Relaxed point defects in MgTiO3 (R3c)

Each is one defect in a periodic cell, named by the atoms that it adds and removes. Nearby atoms may have rearranged, and its site needn't be the most stable one. Unless it was free, the lattice is the bulk crystal's, which may come from another functional.

One O vacancy (Mg16O47Ti16), relaxed in HSE06:
79
Lattice="5.0599 8.764 0 5.0599 -8.764 0 0 23.3706 -9.1357" pbc="T T T"
Mg 5.058 14.604 -9.062
Mg 2.531 18.984 -9.05
Mg 7.591 18.984 -9.052
Mg 5.055 23.367 -9.05
Ti 5.063 20.447 -8.398
Ti 2.524 24.829 -8.396
Ti 7.587 24.824 -8.388
Ti 5.055 29.197 -8.411
O 5.725 13.202 -7.618
O 3.513 14.753 -7.562
O 5.952 15.874 -7.563
O 3.181 17.577 -7.567
O 8.241 17.583 -7.578
O 0.985 19.123 -7.58
O 6.048 19.125 -7.574
O 3.426 20.245 -7.576
O 8.485 20.262 -7.574
O 5.709 21.961 -7.577
O 3.512 23.505 -7.579
O 5.945 24.634 -7.575
Mg 5.054 8.762 -6.768
Mg 7.601 13.13 -6.776
Mg 2.526 13.151 -6.759
Mg 5.064 17.527 -6.769
Ti 5.106 14.544 -6.144
Ti 2.524 18.981 -6.113
Ti 7.583 18.986 -6.112
Ti 5.051 23.37 -6.112
O 4.398 7.356 -5.293
O 6.593 8.896 -5.294
O 4.163 10.031 -5.292
O 1.878 11.743 -5.296
O 6.93 11.74 -5.3
O 4.065 13.313 -5.271
O 9.129 13.275 -5.296
O 1.624 14.414 -5.29
O 6.706 14.415 -5.278
O 6.594 17.666 -5.285
O 4.156 18.761 -5.293
Mg 5.057 2.912 -4.487
Mg 2.522 7.301 -4.483
Mg 7.575 7.297 -4.485
Mg 5.053 11.686 -4.478
Ti 5.05 8.762 -3.829
Ti 2.521 13.144 -3.823
Ti 7.59 13.141 -3.825
Ti 5.072 17.527 -3.811
O 5.723 1.554 -3.013
O 3.511 3.051 -3.014
O 5.946 4.198 -3.011
O 3.178 5.893 -3.007
O 8.234 5.898 -3.005
O 0.972 7.42 -3.017
O 6.036 7.441 -3.011
O 8.479 8.543 -3.031
O 3.41 8.568 -3.01
O 5.706 10.275 -3.008
O 3.513 11.826 -3.005
O 5.952 12.944 -3.005
Mg 5.054 -2.933 -2.201
Mg 2.529 1.449 -2.205
Mg 7.59 1.462 -2.195
Mg 5.054 5.841 -2.202
Ti 5.066 2.91 -1.551
Ti 2.526 7.298 -1.545
Ti 7.589 7.295 -1.547
Ti 5.061 11.68 -1.543
O 4.408 -4.333 -0.724
O 6.6 -2.788 -0.724
O 4.165 -1.66 -0.723
O 1.879 0.054 -0.733
O 6.935 0.05 -0.724
O 4.074 1.593 -0.732
O 9.131 1.597 -0.722
O 1.637 2.722 -0.722
O 6.696 2.727 -0.719
O 4.406 4.437 -0.728
O 6.603 5.974 -0.732
O 4.16 7.109 -0.731
